Relaxed crystal structures

Ag3TeCl (R3), relaxed in r2SCAN+rVV10:
{"group": "R3", "cell": {"a": 6.932, "c": 8.533}, "sites": [["Ag", "9b", -0.0035, 0.2407, 0], ["Te", "3a", 0, 0, 0.2608], ["Cl", "3a", 0, 0, 0.6944]]}

Ag3TeI (Cc), relaxed in r2SCAN+rVV10:
{"group": "Cc", "cell": {"a": 7.028, "b": 7.01, "c": 10.7, "beta": 89.5}, "sites": [["Ag", "4a", 0.1355, 0.9144, 0.2525], ["Ag", "4a", 0.3995, 0.8579, 0.0493], ["Ag", "4a", 0.2889, 0.2424, 0.1229], ["Te", "4a", 0.0328, -0.0061, 0], ["I", "4a", 0.5783, 0.0017, 0.2936]]}

Ag3TeI (Pmm2), relaxed in PBE:
{"group": "Pmm2", "cell": {"a": 4.731, "b": 4.804, "c": 6.783}, "sites": [["Te", "1a", 0, 0, 0], ["I", "1d", 0.5, 0.5, 0.5185], ["Ag", "1b", 0, 0.5, 0.2193], ["Ag", "1c", 0.5, 0, 0.2093], ["Ag", "1b", 0, 0.5, 0.7765]]}

Ag3TeI (Pc), relaxed in r2SCAN+rVV10:
{"group": "Pc", "cell": {"a": 5.086, "b": 5.044, "c": 10.223, "beta": 89.75}, "sites": [["Ag", "2a", 0.232, 0.971, 0.2525], ["Ag", "2a", 0.5125, 0.1704, 0.0241], ["Ag", "2a", 0.0462, 0.449, 0.1184], ["Te", "2a", 0.0075, 0.9445, -0.0011], ["I", "2a", 0.5685, 0.4976, 0.2839]]}

Ag3TeBr (Cc), relaxed in PBE:
{"group": "Cc", "cell": {"a": 7.15, "b": 7.1, "c": 10.518, "beta": 89.84}, "sites": [["Ag", "4a", 0.138, 0.9233, 0.2525], ["Ag", "4a", 0.3829, 0.891, 0.0291], ["Ag", "4a", 0.2698, 0.271, 0.1244], ["Te", "4a", 0.0161, 1.023, 0.0048], ["Br", "4a", 0.5688, 0.0223, 0.2836]]}

Ag3SeI (Cc), relaxed in PBE:
{"group": "Cc", "cell": {"a": 6.995, "b": 6.982, "c": 10.53, "beta": 89.58}, "sites": [["Ag", "4a", 0.112, 0.9354, 0.2525], ["Ag", "4a", 0.3691, 0.8485, 0.0377], ["Ag", "4a", 0.2795, 0.2551, 0.1023], ["Se", "4a", 0.025, 0.006, 0.0005], ["I", "4a", 0.5625, 0.0094, 0.284]]}

Ag3TeI (Pc), relaxed in r2SCAN+rVV10:
{"group": "Pc", "cell": {"a": 4.918, "b": 7.271, "c": 7.303, "beta": 87.22}, "sites": [["Ag", "2a", 0.505, 0.9087, 0.1355], ["Ag", "2a", 0.0645, 0.9259, 0.4141], ["Ag", "2a", 0.2776, 0.5634, 0.3672], ["Te", "2a", 0.0131, 0.7359, 0.0811], ["I", "2a", 0.6085, 0.7054, 0.6398]]}
